Relaxed structures: P63/mmc Zr3Al3C5(0001) on I4/mmm TiAl3(001)

12 cells of Zr3Al3C5(0001) on 8 of TiAl3(001), with [5-1-40] along [120]; the film is strained by +4.9% and −4.5% in the plane and +0.0% along its normal. The learned potential PET-MAD placed the film on the substrate, for up to three pairs of terminations. DFT then relaxed up to 6 Å on each side of the interface, with the rest of the substrate held and the rest of the film rigid, and the same atoms of each slab alone.

The interface (108 Al, 60 C, 24 Ti and 36 Zr atoms), relaxed in r2SCAN+rVV10:
228
Lattice="3.8156 7.6313 0 -11.4469 7.6313 0 0 0 38.4" pbc="T T F"
Al 0 1.908 6.738
Al -5.726 3.818 6.738
Al -1.91 3.818 6.738
Al 1.906 3.818 6.738
Al -7.631 5.724 6.738
Al -3.816 5.724 6.738
Al 0 5.724 6.738
Al -9.541 7.633 6.738
Al -5.726 7.633 6.738
Al -1.91 7.633 6.738
Al 1.906 7.633 6.738
Al -7.631 9.539 6.738
Al -3.816 9.539 6.738
Al 0 9.539 6.738
Al -5.726 11.449 6.738
Al -7.631 13.355 6.738
Al -1.908 1.908 8.836
Ti -3.815 3.814 8.778
Ti 0.001 3.814 8.778
Al -5.724 5.723 8.836
Al -1.908 5.723 8.836
Al 1.907 5.723 8.836
Ti -11.446 7.63 8.778
Ti -7.63 7.63 8.778
Ti -3.815 7.63 8.778
Ti 0.001 7.63 8.778
Al -9.54 9.539 8.836
Al -5.724 9.539 8.836
Al -1.908 9.539 8.836
Ti -7.63 11.446 8.778
Ti -3.815 11.446 8.778
Al -5.724 13.354 8.836
Al 0 1.907 10.924
Al -5.724 3.816 10.923
Al -1.909 3.816 10.923
Al 1.907 3.816 10.923
Al -7.632 5.723 10.924
Al -3.816 5.723 10.924
Al 0 5.723 10.924
Al -9.54 7.632 10.923
Al -5.724 7.632 10.923
Al -1.909 7.632 10.923
Al 1.907 7.632 10.923
Al -7.632 9.538 10.924
Al -3.816 9.538 10.924
Al 0 9.538 10.924
Al -5.724 11.447 10.923
Al -7.632 13.354 10.924
Ti -1.902 1.932 13.037
Al 0 3.837 13.01
Ti 1.905 5.734 13.027
Ti -1.896 5.751 13.05
Al 3.805 7.624 13.007
Ti -9.552 9.524 13.032
Al -7.646 11.418 13.032
Ti -5.744 13.321 13.041
Al -3.809 3.84 13.086
Ti -5.733 5.714 13.073
Al -7.646 7.599 13.06
Al -3.816 7.631 13.082
Al 0.008 7.665 13.05
Ti -5.737 9.509 13.063
Ti -1.904 9.555 13.063
Al -3.826 11.428 13.067
Al -0.032 1.931 15.059
Al 1.891 3.814 15.113
Al 0.03 5.781 15.115
Al -9.594 7.555 15.124
Al 1.93 7.7 15.148
Al -7.669 13.329 15.093
Al -5.733 3.845 15.221
Al -1.851 3.895 15.181
Al -7.669 5.67 15.214
Al -3.796 5.744 15.237
Al -5.756 7.561 15.223
Al -1.865 7.705 15.197
Al -7.66 9.464 15.18
Al -3.839 9.494 15.218
Al 0.049 9.628 15.217
Al -5.774 11.332 15.155
Al -9.705 9.486 16.932
Al 1.93 5.782 17.016
Al -5.883 13.164 17.054
Al -1.659 2.043 17.235
Al -1.686 5.879 17.222
Ti 0.157 3.968 17.326
Ti -3.72 7.57 17.346
Al -1.865 9.653 17.275
Ti -3.997 11.326 17.328
Ti -3.586 3.942 17.42
Ti -7.968 7.571 17.42
Ti 0.2 7.905 17.39
Al -5.86 9.304 17.376
Ti -7.847 11.251 17.445
Ti -7.628 15.112 17.387
Al -5.852 5.677 17.462
Al 2.263 5.067 19.54
Al -9.347 9.5 19.494
Al -1.149 3.741 19.614
Al -3.906 5.718 19.609
Al -0.763 6.866 19.621
Al -6.485 7.616 19.636
Al 2.438 8.242 19.6
Al -3.548 9.005 19.646
Al -0.414 10.053 19.606
Al -6.201 10.802 19.617
Al -5.926 13.974 19.573
Al -3.077 12.095 19.702
C -8.518 7.81 20.24
C -8.218 11.031 20.18
C -7.99 14.22 20.245
C -3.081 3.974 20.296
C 0.171 5.193 20.341
C 0.467 8.361 20.294
C -0.196 2.092 20.425
C -2.73 7.201 20.366
C -5.108 12.29 20.429
C -5.8 5.923 20.533
C -5.48 9.119 20.531
C -2.336 10.368 20.529
Zr -2.201 2.276 21.899
Zr 0.936 3.564 21.868
Zr -5.045 4.202 21.944
Zr -1.905 5.473 21.913
Zr -7.86 6.135 21.915
Zr 1.267 6.723 21.881
Zr -10.799 8.06 21.865
Zr -1.585 8.657 21.917
Zr -7.515 9.311 21.884
Zr -7.231 12.503 21.865
Zr -4.712 7.4 21.952
Zr -4.38 10.587 21.959
C 2.195 5.05 23.129
C -9.573 9.511 23.131
C -1.011 3.777 23.165
C -3.832 5.69 23.209
C -0.68 6.943 23.167
C -6.712 7.629 23.201
C 2.494 8.222 23.152
C -3.522 8.881 23.226
C -0.349 10.127 23.194
C -6.404 10.806 23.182
C -3.21 12.077 23.224
C -6.083 13.977 23.155
Zr -8.739 7.833 24.544
Zr -8.418 11.004 24.535
Zr -8.103 14.175 24.541
Zr -0.16 2.084 24.56
Zr -3.009 3.982 24.565
Zr 0.163 5.256 24.557
Zr -5.875 5.916 24.587
Zr -2.691 7.17 24.578
Zr 0.485 8.431 24.554
Zr -5.559 9.101 24.584
Zr -2.373 10.358 24.589
Zr -5.242 12.288 24.568
C -2.181 2.305 25.962
C 0.998 3.577 25.962
C -5.043 4.213 25.962
C -1.863 5.484 25.962
C -7.905 6.121 25.962
C 1.316 6.756 25.962
C -4.725 7.392 25.962
C -10.766 8.028 25.962
C -1.545 8.664 25.962
C -7.587 9.3 25.962
C -4.407 10.572 25.962
C -7.269 12.48 25.962
Zr -0.982 3.787 27.211
Zr 2.198 5.059 27.211
Zr -3.843 5.695 27.211
Zr -0.664 6.967 27.211
Zr -6.705 7.603 27.211
Zr 2.516 8.239 27.211
Zr -3.525 8.875 27.211
Zr -9.567 9.511 27.211
Zr -0.346 10.147 27.211
Zr -6.387 10.783 27.211
Zr -3.207 12.054 27.211
Zr -6.069 13.962 27.211
C -0.182 2.096 28.657
C -3.044 4.004 28.657
C 0.136 5.276 28.657
C -5.905 5.912 28.657
C -2.726 7.184 28.657
C -8.767 7.82 28.657
C 0.454 8.456 28.657
C -5.588 9.091 28.657
C -2.408 10.363 28.657
C -8.449 10.999 28.657
C -5.27 12.271 28.657
C -8.131 14.179 28.657
Al -2.192 2.31 29.517
Al 0.988 3.582 29.517
Al -5.054 4.218 29.517
Al -1.874 5.489 29.517
Al -7.915 6.125 29.517
Al 1.306 6.761 29.517
Al -4.736 7.397 29.517
Al -10.777 8.033 29.517
Al -1.556 8.669 29.517
Al -7.598 9.305 29.517
Al -4.418 10.577 29.517
Al -7.28 12.485 29.517
C -2.169 2.305 31.49
C 1.011 3.577 31.49
C -5.03 4.213 31.49
C -1.851 5.485 31.49
C -7.892 6.121 31.49
C 1.329 6.757 31.49
C -4.713 7.393 31.49
C -10.754 8.029 31.49
C -1.533 8.665 31.49
C -7.574 9.3 31.49
C -4.395 10.572 31.49
C -7.256 12.48 31.49
Al -0.231 2.098 31.679
Al -3.093 4.005 31.679
Al 0.087 5.277 31.679
Al -5.955 5.913 31.679
Al 3.266 6.549 31.679
Al -2.775 7.185 31.679
Al -8.816 7.821 31.679
Al 0.405 8.457 31.679
Al -5.637 9.093 31.679
Al -2.457 10.365 31.679
Al -8.499 11.001 31.679
Al -5.319 12.273 31.679

The strained slab of P63/mmc Zr3Al3C5(0001) alone (36 Al, 60 C and 36 Zr atoms), relaxed in r2SCAN+rVV10:
132
Lattice="3.8156 7.6313 0 -11.4469 7.6313 0 0 0 25.6" pbc="T T F"
Al -0.938 3.782 6.809
Al 2.242 5.054 6.809
Al -3.8 5.69 6.809
Al -0.62 6.962 6.809
Al -6.661 7.597 6.809
Al 2.56 8.233 6.809
Al -3.482 8.869 6.809
Al -9.523 9.505 6.809
Al -0.302 10.141 6.809
Al -6.343 10.777 6.809
Al -3.164 12.049 6.809
Al -6.025 13.957 6.809
C -0.052 2.084 7.314
C -2.913 3.992 7.314
C 0.267 5.264 7.314
C -5.775 5.9 7.314
C -2.595 7.172 7.314
C -8.637 7.808 7.314
C 0.585 8.444 7.314
C -5.457 9.079 7.314
C -2.277 10.351 7.314
C -8.319 10.987 7.314
C -5.139 12.259 7.314
C -8.001 14.167 7.314
Zr -2.194 2.306 9.052
Zr 0.986 3.578 9.052
Zr -5.056 4.214 9.052
Zr -1.876 5.486 9.052
Zr -7.918 6.122 9.052
Zr 1.304 6.758 9.052
Zr -4.738 7.394 9.052
Zr -10.779 8.029 9.052
Zr -1.558 8.665 9.052
Zr -7.6 9.301 9.052
Zr -4.42 10.573 9.052
Zr -7.282 12.481 9.052
C -0.985 3.787 10.263
C 2.194 5.059 10.263
C -3.847 5.695 10.263
C -0.667 6.967 10.263
C -6.709 7.603 10.263
C 2.512 8.239 10.263
C -3.529 8.875 10.263
C -9.571 9.511 10.263
C -0.35 10.147 10.263
C -6.391 10.783 10.263
C -3.211 12.055 10.263
C -6.073 13.962 10.263
Zr -0.141 2.094 11.663
Zr -3.003 4.001 11.663
Zr 0.177 5.273 11.663
Zr -5.865 5.909 11.663
Zr -2.685 7.181 11.663
Zr -8.726 7.817 11.663
Zr 0.495 8.453 11.663
Zr -5.547 9.089 11.663
Zr -2.367 10.361 11.663
Zr -8.408 10.997 11.663
Zr -5.229 12.269 11.663
Zr -8.091 14.177 11.663
C -2.166 2.301 13.055
C 1.014 3.573 13.055
C -5.028 4.209 13.055
C -1.848 5.481 13.055
C -7.889 6.117 13.055
C 1.332 6.752 13.055
C -4.71 7.388 13.055
C -10.751 8.024 13.055
C -1.53 8.66 13.055
C -7.571 9.296 13.055
C -4.391 10.568 13.055
C -7.253 12.476 13.055
Zr -0.966 3.783 14.304
Zr 2.214 5.055 14.304
Zr -3.828 5.691 14.304
Zr -0.648 6.963 14.304
Zr -6.689 7.599 14.304
Zr 2.532 8.235 14.304
Zr -3.51 8.871 14.304
Zr -9.551 9.507 14.304
Zr -0.33 10.143 14.304
Zr -6.371 10.778 14.304
Zr -3.192 12.05 14.304
Zr -6.054 13.958 14.304
C -0.167 2.092 15.75
C -3.028 4 15.75
C 0.151 5.272 15.75
C -5.89 5.908 15.75
C -2.71 7.18 15.75
C -8.752 7.816 15.75
C 0.469 8.452 15.75
C -5.572 9.088 15.75
C -2.392 10.359 15.75
C -8.434 10.995 15.75
C -5.254 12.267 15.75
C -8.116 14.175 15.75
Al -2.177 2.306 16.61
Al 1.003 3.578 16.61
Al -5.038 4.214 16.61
Al -1.859 5.486 16.61
Al -7.9 6.121 16.61
Al 1.321 6.757 16.61
Al -4.72 7.393 16.61
Al -10.762 8.029 16.61
Al -1.541 8.665 16.61
Al -7.582 9.301 16.61
Al -4.402 10.573 16.61
Al -7.264 12.481 16.61
C -2.153 2.301 18.583
C 1.026 3.573 18.583
C -5.015 4.209 18.583
C -1.835 5.481 18.583
C -7.877 6.117 18.583
C 1.344 6.753 18.583
C -4.697 7.389 18.583
C -10.739 8.025 18.583
C -1.517 8.661 18.583
C -7.559 9.297 18.583
C -4.379 10.568 18.583
C -7.241 12.476 18.583
Al -0.216 2.094 18.772
Al -3.078 4.001 18.772
Al 0.102 5.273 18.772
Al -5.939 5.909 18.772
Al -2.76 7.181 18.772
Al -8.801 7.817 18.772
Al 0.42 8.453 18.772
Al -5.621 9.089 18.772
Al -2.442 10.361 18.772
Al -8.483 10.997 18.772
Al -5.303 12.269 18.772
Al -8.165 14.176 18.772

The interface (108 Al, 60 C, 24 Ti and 36 Zr atoms), relaxed in r2SCAN+rVV10:
228
Lattice="3.8156 7.6313 0 -11.4469 7.6313 0 0 0 38.4" pbc="T T F"
Al -3.818 3.811 6.607
Al -0.002 3.811 6.607
Al -7.633 7.627 6.607
Al -3.818 7.627 6.607
Al -0.002 7.627 6.607
Al 3.814 7.626 6.607
Al -7.633 11.442 6.607
Al -3.818 11.442 6.607
Ti -1.91 1.902 6.712
Ti -5.726 5.718 6.712
Ti -1.91 5.718 6.712
Ti 1.906 5.718 6.712
Ti -9.541 9.534 6.712
Ti -5.726 9.534 6.712
Ti -1.91 9.534 6.712
Ti -5.726 13.349 6.712
Al -0.001 1.909 8.758
Al -1.912 3.814 8.757
Al 1.904 3.814 8.757
Al -7.633 5.724 8.758
Al -3.817 5.724 8.758
Al -0.001 5.724 8.758
Al -9.543 7.63 8.757
Al -5.727 7.63 8.757
Al -1.912 7.63 8.757
Al 1.904 7.63 8.757
Al -7.633 9.54 8.758
Al -3.817 9.54 8.758
Al -0.001 9.54 8.758
Al -5.727 11.445 8.757
Al -1.912 11.445 8.757
Al -7.633 13.356 8.758
Al -1.909 1.908 10.896
Al -5.725 5.723 10.896
Al -1.909 5.723 10.896
Al 1.906 5.723 10.896
Al -9.54 9.539 10.896
Al -5.725 9.539 10.896
Al -1.909 9.539 10.896
Al -5.725 13.355 10.896
Ti 0 0 10.959
Ti -3.816 3.816 10.959
Ti 0 3.816 10.959
Ti -7.632 7.631 10.959
Ti -3.816 7.631 10.959
Ti 0 7.631 10.959
Ti -7.632 11.447 10.959
Ti -3.816 11.447 10.959
Al -0.003 1.899 13.072
Al -5.716 3.828 13.067
Al -1.907 3.815 13.071
Al -7.628 5.729 13.066
Al -3.803 5.737 13.068
Al -0.003 5.722 13.075
Al -9.541 7.626 13.077
Al -5.717 7.64 13.069
Al -1.903 7.639 13.073
Al 1.908 7.626 13.071
Al -7.636 9.537 13.07
Al -3.802 9.549 13.065
Al 0.001 9.546 13.072
Al -9.537 11.439 13.077
Al -5.723 11.445 13.074
Al -7.638 13.344 13.072
Al 0.005 7.64 15.15
Ti -1.913 1.903 15.221
Al -3.798 3.844 15.157
Al -0.009 3.804 15.15
Ti 1.877 5.711 15.219
Ti -5.699 5.764 15.171
Al -7.637 7.637 15.18
Al -3.779 7.659 15.174
Ti -9.571 9.516 15.238
Ti -5.703 9.541 15.181
Ti -1.871 9.563 15.239
Al -7.651 11.424 15.189
Al -3.783 11.462 15.167
Ti -5.72 13.334 15.205
Al -7.645 15.231 15.169
Ti -1.88 5.739 15.261
Al -0.025 1.896 17.233
Al -5.719 3.873 17.229
Al -3.843 5.755 17.201
Al 1.935 7.636 17.247
Al -5.729 7.661 17.17
Al -3.803 9.561 17.24
Al 0.012 9.56 17.222
Al -5.723 11.429 17.18
Al -7.643 13.322 17.231
Al -1.926 3.824 17.298
Al -7.587 5.717 17.258
Al 0.031 5.719 17.252
Al -9.527 7.585 17.257
Al -7.613 9.539 17.265
Al -9.506 11.425 17.299
Al -1.925 7.644 17.411
Al -0.56 0.927 19.73
Al -3.459 2.88 19.707
Al -0.2 4.128 19.669
Al -6.348 4.825 19.731
Al -3.194 6.055 19.723
Al 0.104 7.353 19.664
Al -2.876 9.275 19.723
Al -8.794 9.91 19.745
Al -8.487 13.031 19.742
Al -9.177 6.751 19.758
Al -6.047 7.987 19.763
Al -5.722 11.166 19.764
C -1.962 7.554 20.407
C 0.604 2.45 20.501
C -2.27 4.367 20.46
C 0.912 5.644 20.491
C 1.224 8.823 20.528
C -1.675 10.736 20.506
C -4.541 12.664 20.549
C -5.191 6.285 20.577
C -8.017 8.208 20.616
C -4.878 9.47 20.577
C -7.697 11.376 20.646
C -7.382 14.546 20.61
Zr -1.5 2.674 22
Zr 1.698 3.954 22.035
Zr -4.387 4.587 22.022
Zr -1.173 5.849 21.983
Zr -7.232 6.511 22.047
Zr 2.015 7.128 22.024
Zr -4.077 7.773 22.019
Zr -10.076 8.412 22.039
Zr -0.866 9.033 22.007
Zr -3.743 10.959 22.022
Zr -6.91 9.69 22.065
Zr -6.592 12.87 22.051
C -0.638 0.992 23.326
C -3.497 2.886 23.3
C -0.318 4.172 23.302
C -6.35 4.802 23.331
C -3.171 6.07 23.301
C -9.213 6.719 23.349
C -0.003 7.342 23.299
C -6.029 7.982 23.348
C -2.851 9.253 23.311
C -8.902 9.899 23.347
C -8.587 13.072 23.34
C -5.71 11.166 23.351
Zr 0.521 2.478 24.693
Zr -2.331 4.376 24.679
Zr 0.841 5.654 24.689
Zr -5.191 6.281 24.698
Zr -2.012 7.551 24.678
Zr -8.058 8.198 24.712
Zr 1.165 8.831 24.686
Zr -4.872 9.465 24.7
Zr -1.695 10.73 24.69
Zr -7.743 11.382 24.714
Zr -4.556 12.647 24.702
Zr -7.426 14.563 24.706
C -1.505 2.686 26.101
C 1.675 3.958 26.101
C -4.367 4.594 26.101
C -1.187 5.865 26.101
C -7.229 6.501 26.101
C 1.993 7.137 26.101
C -4.049 7.773 26.101
C -10.09 8.409 26.101
C -0.869 9.045 26.101
C -6.911 9.681 26.101
C -3.731 10.953 26.101
C -6.593 12.861 26.101
Zr -0.623 0.988 27.35
Zr -3.485 2.896 27.35
Zr -0.305 4.168 27.35
Zr -6.347 4.804 27.35
Zr -3.167 6.076 27.35
Zr -9.209 6.712 27.35
Zr 0.013 7.348 27.35
Zr -6.029 7.984 27.35
Zr -2.849 9.255 27.35
Zr -8.891 9.891 27.35
Zr -5.711 11.163 27.35
Zr -8.572 13.071 27.35
C 0.494 2.477 28.797
C -2.368 4.385 28.797
C 0.812 5.657 28.797
C -5.229 6.293 28.797
C -2.05 7.565 28.797
C -8.091 8.201 28.797
C 1.13 8.836 28.797
C -4.911 9.472 28.797
C -1.732 10.744 28.797
C -7.773 11.38 28.797
C -4.593 12.652 28.797
C -7.455 14.56 28.797
Al -1.516 2.691 29.656
Al 1.664 3.963 29.656
Al -4.378 4.598 29.656
Al -1.198 5.87 29.656
Al -7.239 6.506 29.656
Al 1.982 7.142 29.656
Al -4.06 7.778 29.656
Al -10.101 8.414 29.656
Al -0.88 9.05 29.656
Al -6.921 9.686 29.656
Al -3.742 10.958 29.656
Al -6.603 12.866 29.656
C -1.493 2.686 31.629
C 1.687 3.958 31.629
C -4.354 4.594 31.629
C -1.175 5.866 31.629
C -7.216 6.502 31.629
C 2.005 7.138 31.629
C -4.036 7.774 31.629
C -10.078 8.409 31.629
C -0.857 9.045 31.629
C -6.898 9.681 31.629
C -3.719 10.953 31.629
C -6.58 12.861 31.629
Al 0.445 2.478 31.819
Al -2.417 4.386 31.819
Al 0.763 5.658 31.819
Al -5.279 6.294 31.819
Al -2.099 7.566 31.819
Al -8.14 8.202 31.819
Al 1.081 8.838 31.819
Al -4.961 9.474 31.819
Al -1.781 10.746 31.819
Al -7.822 11.382 31.819
Al -4.643 12.653 31.819
Al -7.504 14.561 31.819

The interface (108 Al, 60 C, 24 Ti and 36 Zr atoms), relaxed in r2SCAN+rVV10:
228
Lattice="3.8156 7.6313 0 -11.4469 7.6313 0 0 0 38.4" pbc="T T F"
Al 0 1.908 7.043
Al -5.726 3.818 7.042
Al -1.91 3.818 7.042
Al 1.906 3.818 7.042
Al -7.631 5.724 7.043
Al -3.816 5.724 7.043
Al 0 5.724 7.043
Al -9.541 7.633 7.042
Al -5.726 7.633 7.042
Al -1.91 7.633 7.042
Al 1.906 7.633 7.042
Al -7.631 9.539 7.043
Al -3.816 9.539 7.043
Al 0 9.539 7.043
Al -5.726 11.449 7.042
Al -7.631 13.355 7.043
Al -1.908 1.908 9.141
Ti -3.815 3.814 9.082
Ti 0.001 3.814 9.082
Al -5.724 5.723 9.141
Al -1.908 5.723 9.141
Al 1.907 5.723 9.141
Ti -11.446 7.63 9.082
Ti -7.63 7.63 9.082
Ti -3.815 7.63 9.082
Ti 0.001 7.63 9.082
Al -9.54 9.539 9.141
Al -5.724 9.539 9.141
Al -1.908 9.539 9.141
Ti -7.63 11.446 9.082
Ti -3.815 11.446 9.082
Al -5.724 13.354 9.141
Al 0 1.907 11.228
Al -5.724 3.816 11.228
Al -1.909 3.816 11.228
Al 1.907 3.816 11.228
Al -7.632 5.723 11.228
Al -3.816 5.723 11.228
Al 0 5.723 11.228
Al -9.54 7.632 11.228
Al -5.724 7.632 11.228
Al -1.909 7.632 11.228
Al 1.907 7.632 11.228
Al -7.632 9.538 11.228
Al -3.816 9.538 11.228
Al 0 9.538 11.228
Al -5.724 11.447 11.228
Al -7.632 13.354 11.228
Ti -1.932 1.904 13.322
Al -3.834 3.803 13.347
Al -0.019 3.807 13.313
Ti 1.879 5.731 13.305
Al -11.437 7.634 13.265
Al -7.594 7.616 13.348
Al -0.046 7.637 13.32
Ti -9.514 9.528 13.316
Al -7.626 11.462 13.278
Ti -5.688 13.354 13.329
Ti -5.709 5.715 13.431
Ti -1.945 5.732 13.408
Al -3.832 7.637 13.414
Ti -5.711 9.539 13.399
Ti -1.938 9.536 13.43
Al -3.801 11.445 13.373
Al 1.893 7.673 15.294
Al -9.545 11.413 15.32
Al -7.603 13.397 15.309
Al 0.059 1.862 15.359
Al -0.1 5.735 15.381
Al -9.5 7.609 15.369
Al -7.622 9.565 15.364
Al -5.752 11.513 15.389
Al -1.895 3.782 15.471
Al -7.58 5.713 15.541
Al -3.789 5.655 15.509
Al -0.055 9.521 15.468
Al -5.706 7.647 15.603
Al -1.968 7.645 15.609
Al -3.872 9.604 15.619
Al -1.898 11.423 15.57
Al 1.841 5.766 16.98
Al -1.938 1.83 17.258
Al -9.255 9.327 17.434
Al -5.73 13.398 17.396
Ti 3.795 7.639 17.472
Al -6.024 9.891 17.492
Ti 0.24 3.487 17.635
Al -2.013 5.636 17.648
Al -5.452 5.723 17.618
Ti -7.853 11.76 17.595
Ti -3.77 3.654 17.716
Al -1.884 9.422 17.72
Ti 0.115 7.486 17.752
Ti -7.46 7.348 17.935
Ti -3.802 11.549 17.908
Ti -4.248 8.216 18.044
Al 2.518 6.164 19.458
Al -0.928 1.715 19.568
C -8.524 5.717 19.557
C -5.413 7.019 19.614
Al -9.597 7.411 19.595
C 0.881 9.562 19.598
C -5.002 10.155 19.604
Al -6.022 11.864 19.65
C 0.259 3.263 19.729
C -5.701 3.819 19.656
C -2.576 5.036 19.675
C 3.769 7.632 19.719
C -2.271 8.245 19.684
C -8.29 8.857 19.666
Al -9.238 10.612 19.679
C -7.961 12.067 19.709
Al -0.598 4.985 19.831
C 0.594 6.487 19.781
Al -6.627 5.52 20.009
Al -3.46 6.703 20.021
Al -6.349 8.75 19.977
Al -3.106 9.962 20.051
Al -3.797 3.587 20.195
Al -0.338 8.135 20.182
Al 0.292 3.173 21.72
Al 3.764 7.622 21.684
Al -8.386 8.899 21.69
Al -5.127 10.247 21.74
Al -8.002 12.119 21.687
Al -4.866 13.395 21.685
Al -2.731 1.891 21.773
Al -5.753 3.843 21.817
Al -2.47 5.084 21.79
Al 0.721 6.345 21.75
Al -5.436 7.031 21.77
Al -2.275 8.264 21.822
C -6.34 8.733 22.25
C -3.747 3.602 22.297
C -6.673 5.545 22.258
C -3.474 6.769 22.29
C -0.269 8.088 22.321
C -3.159 9.984 22.306
C -0.55 4.895 22.419
C -9.497 7.422 22.444
C -9.172 10.609 22.406
C -5.998 11.902 22.373
C -0.86 1.698 22.483
C 2.631 6.156 22.507
Zr -1.598 3.387 24.041
Zr 1.547 4.66 24.007
Zr -4.483 5.309 24.036
Zr -1.278 6.567 24.032
Zr -7.416 7.225 23.998
Zr 1.898 7.835 24.035
Zr -4.192 8.495 24.034
Zr -10.246 9.115 23.993
Zr -0.975 9.751 24.029
Zr -7.086 10.404 23.983
Zr -3.897 11.68 24.019
Zr -6.762 13.576 23.988
C -2.843 1.916 25.23
C 0.336 3.188 25.23
C -5.705 3.824 25.23
C -2.525 5.096 25.23
C -8.567 5.732 25.23
C 0.654 6.368 25.23
C -5.387 7.004 25.23
C -11.429 7.64 25.23
C -2.207 8.275 25.23
C -8.249 8.911 25.23
C -5.069 10.183 25.23
C -7.931 12.091 25.23
Zr -0.842 1.704 26.617
Zr -3.704 3.611 26.617
Zr -0.524 4.883 26.617
Zr -6.566 5.519 26.617
Zr 2.656 6.155 26.617
Zr -3.386 6.791 26.617
Zr -9.427 7.427 26.617
Zr -0.206 8.063 26.617
Zr -6.248 8.699 26.617
Zr -3.068 9.971 26.617
Zr -9.109 10.607 26.617
Zr -5.93 11.879 26.617
C -1.691 3.397 28.022
C 1.489 4.668 28.022
C -4.553 5.304 28.022
C -1.373 6.576 28.022
C -7.414 7.212 28.022
C 1.807 7.848 28.022
C -4.234 8.484 28.022
C -10.276 9.12 28.022
C -1.055 9.756 28.022
C -7.096 10.392 28.022
C -3.917 11.664 28.022
C -6.778 13.572 28.022
Zr 0.281 3.188 29.222
Zr -2.581 5.096 29.222
Zr 0.599 6.367 29.222
Zr -5.443 7.003 29.222
Zr 3.778 7.639 29.222
Zr -2.263 8.275 29.222
Zr -8.305 8.911 29.222
Zr 0.917 9.547 29.222
Zr -5.125 10.183 29.222
Zr -1.945 11.455 29.222
Zr -7.987 12.091 29.222
Zr -4.807 13.363 29.222
C -0.759 1.696 31.015
C -3.621 3.604 31.015
C -0.441 4.876 31.015
C -6.482 5.512 31.015
C 2.739 6.148 31.015
C -3.303 6.784 31.015
C -9.344 7.42 31.015
C -0.123 8.056 31.015
C -6.165 8.691 31.015
C -2.985 9.963 31.015
C -9.026 10.599 31.015
C -5.847 11.871 31.015
Al -1.652 3.393 31.448
Al 1.528 4.665 31.448
Al -4.514 5.301 31.448
Al -1.334 6.572 31.448
Al -7.375 7.208 31.448
Al 1.846 7.844 31.448
Al -4.196 8.48 31.448
Al -10.237 9.116 31.448
Al -1.016 9.752 31.448
Al -7.057 10.388 31.448
Al -3.878 11.66 31.448
Al -6.739 13.568 31.448

The strained slab of P63/mmc Zr3Al3C5(0001) alone (36 Al, 60 C and 36 Zr atoms), relaxed in r2SCAN+rVV10:
132
Lattice="3.8156 7.6313 0 -11.4469 7.6313 0 0 0 25.6" pbc="T T F"
Al -0.944 1.723 6.806
Al -3.805 3.631 6.807
Al -0.625 4.903 6.806
Al -6.666 5.539 6.806
Al 2.555 6.175 6.806
Al -3.487 6.81 6.806
Al -9.528 7.446 6.806
Al -0.307 8.082 6.807
Al -6.349 8.718 6.806
Al -3.169 9.99 6.806
Al -9.211 10.626 6.806
Al -6.031 11.898 6.806
C -0.012 0.021 6.993
C -2.874 1.929 6.993
C 0.305 3.2 6.993
C -5.736 3.836 6.993
C -2.555 5.108 6.993
C -8.597 5.743 6.993
C 0.624 6.38 6.993
C -5.417 7.016 6.993
C -2.238 8.287 6.993
C -8.28 8.924 6.993
C -5.1 10.195 6.993
C -7.961 12.103 6.993
Al 0.263 3.203 8.972
Al -2.598 5.111 8.972
Al 0.581 6.383 8.972
Al -5.46 7.019 8.972
Al 3.761 7.654 8.972
Al -2.28 8.29 8.972
Al -8.322 8.926 8.972
Al 0.899 9.562 8.972
Al -5.142 10.198 8.972
Al -1.962 11.47 8.972
Al -8.004 12.106 8.972
Al -4.824 13.378 8.972
C -0.888 1.715 9.831
C -3.75 3.623 9.831
C -0.571 4.895 9.831
C -6.612 5.531 9.831
C 2.609 6.167 9.831
C -3.432 6.803 9.831
C -9.474 7.438 9.831
C -0.253 8.074 9.831
C -6.294 8.71 9.83
C -3.114 9.982 9.83
C -9.156 10.618 9.83
C -5.976 11.89 9.831
Zr -1.695 3.414 11.279
Zr 1.485 4.686 11.279
Zr -4.556 5.322 11.279
Zr -1.377 6.594 11.279
Zr -7.418 7.23 11.279
Zr 1.803 7.866 11.279
Zr -4.238 8.502 11.279
Zr -10.28 9.138 11.279
Zr -1.059 9.774 11.279
Zr -7.1 10.41 11.279
Zr -3.92 11.681 11.279
Zr -6.782 13.589 11.279
C -0.021 0.021 12.578
C -2.883 1.929 12.578
C 0.297 3.2 12.578
C -5.744 3.836 12.578
C -2.565 5.108 12.578
C -8.606 5.744 12.578
C 0.615 6.38 12.578
C -5.426 7.016 12.578
C -2.247 8.288 12.578
C -8.288 8.924 12.578
C -5.108 10.196 12.578
C -7.97 12.104 12.578
Zr -0.881 1.716 13.965
Zr -3.743 3.624 13.965
Zr -0.563 4.896 13.965
Zr -6.605 5.532 13.965
Zr 2.616 6.168 13.965
Zr -3.425 6.804 13.965
Zr -9.466 7.44 13.965
Zr -0.245 8.075 13.965
Zr -6.287 8.711 13.965
Zr -3.107 9.983 13.965
Zr -9.149 10.619 13.965
Zr -5.969 11.891 13.965
C -1.73 3.409 15.37
C 1.45 4.681 15.37
C -4.592 5.317 15.37
C -1.412 6.589 15.37
C -7.453 7.225 15.37
C 1.768 7.861 15.37
C -4.274 8.497 15.37
C -10.315 9.133 15.37
C -1.094 9.768 15.37
C -7.135 10.404 15.37
C -3.956 11.676 15.37
C -6.818 13.584 15.37
Zr 0.242 3.2 16.57
Zr -2.62 5.108 16.57
Zr 0.559 6.38 16.57
Zr -5.482 7.016 16.57
Zr 3.739 7.652 16.57
Zr -2.302 8.288 16.57
Zr -8.344 8.924 16.57
Zr 0.877 9.56 16.57
Zr -5.164 10.195 16.57
Zr -1.984 11.467 16.57
Zr -8.026 12.103 16.57
Zr -4.846 13.375 16.57
C -0.798 1.709 18.363
C -3.66 3.616 18.363
C -0.48 4.888 18.363
C -6.522 5.524 18.363
C 2.7 6.16 18.363
C -3.342 6.796 18.363
C -9.383 7.432 18.363
C -0.162 8.068 18.363
C -6.204 8.704 18.363
C -3.024 9.976 18.363
C -9.065 10.612 18.363
C -5.886 11.883 18.363
Al -1.691 3.405 18.796
Al 1.489 4.677 18.796
Al -4.553 5.313 18.796
Al -1.373 6.585 18.796
Al -7.415 7.221 18.796
Al 1.807 7.857 18.796
Al -4.235 8.493 18.796
Al -10.276 9.129 18.796
Al -1.055 9.765 18.796
Al -7.097 10.4 18.796
Al -3.917 11.672 18.796
Al -6.779 13.58 18.796
